Relaxed crystal structures

Cs2TlMoF6 (Fm-3m), relaxed in PBE:
{"group": "Fm-3m", "cell": {"a": 9.56}, "sites": [["Cs", "8c", 0.25, 0.25, 0.25], ["Tl", "4a", 0, 0, 0], ["Mo", "4b", 0.5, 0.5, 0.5], ["F", "24e", 0.2831, 0, 0]]}

NaTl2MoF6 (Fm-3m), relaxed in PBE:
{"group": "Fm-3m", "cell": {"a": 8.78}, "sites": [["Tl", "8c", 0.25, 0.25, 0.25], ["Na", "4a", 0, 0, 0], ["Mo", "4b", 0.5, 0.5, 0.5], ["F", "24e", 0.264, 0, 0]]}

Hg2CrMoF6 (I4/mmm), relaxed in PBE:
{"group": "I4/mmm", "cell": {"a": 5.595, "c": 18.044}, "sites": [["Hg", "4d", 0, 0.5, 0.25], ["Cr", "2a", 0, 0, 0], ["Mo", "2b", 0, 0, 0.5], ["F", "4e", 0, 0, 0.3952], ["F", "8h", 0.2451, 0.2451, 0]]}

Rb2NaMoF6 (Fm-3m), relaxed in PBE:
{"group": "Fm-3m", "cell": {"a": 8.775}, "sites": [["Rb", "8c", 0.25, 0.25, 0.25], ["Na", "4a", 0, 0, 0], ["Mo", "4b", 0.5, 0.5, 0.5], ["F", "24e", 0.2639, 0, 0]]}

Rb2CrMoF6 (Fm-3m), relaxed in PBE:
{"group": "Fm-3m", "cell": {"a": 8.784}, "sites": [["Rb", "8c", 0.25, 0.25, 0.25], ["Cr", "4a", 0, 0, 0], ["Mo", "4b", 0.5, 0.5, 0.5], ["F", "24e", 0.2562, 0, 0]]}

Rb2TiMoF6 (Fm-3m), relaxed in PBE:
{"group": "Fm-3m", "cell": {"a": 8.597}, "sites": [["Rb", "8c", 0.25, 0.25, 0.25], ["Ti", "4a", 0, 0, 0], ["Mo", "4b", 0.5, 0.5, 0.5], ["F", "24e", 0.2474, 0, 0]]}

Ba2CrMoF6 (I4/mmm), relaxed in PBE:
{"group": "I4/mmm", "cell": {"a": 6.083, "c": 10.318}, "sites": [["Ba", "4d", 0, 0.5, 0.25], ["Cr", "2a", 0, 0, 0], ["Mo", "2b", 0, 0, 0.5], ["F", "4e", 0, 0, 0.1931], ["F", "8h", 0.2567, 0.2567, 0]]}

Rb2CuMoF6 (Fm-3m), relaxed in PBE:
{"group": "Fm-3m", "cell": {"a": 8.688}, "sites": [["Rb", "8c", 0.25, 0.25, 0.25], ["Cu", "4a", 0, 0, 0], ["Mo", "4b", 0.5, 0.5, 0.5], ["F", "24e", 0.2604, 0, 0]]}

Cs2KMoF6 (Fm-3m), relaxed in PBE:
{"group": "Fm-3m", "cell": {"a": 9.36}, "sites": [["Cs", "8c", 0.25, 0.25, 0.25], ["K", "4a", 0, 0, 0], ["Mo", "4b", 0.5, 0.5, 0.5], ["F", "24e", 0.2783, 0, 0]]}

Rb2VMoF6 (Fm-3m), relaxed in PBE:
{"group": "Fm-3m", "cell": {"a": 8.58}, "sites": [["Rb", "8c", 0.25, 0.25, 0.25], ["V", "4a", 0, 0, 0], ["Mo", "4b", 0.5, 0.5, 0.5], ["F", "24e", 0.2439, 0, 0]]}
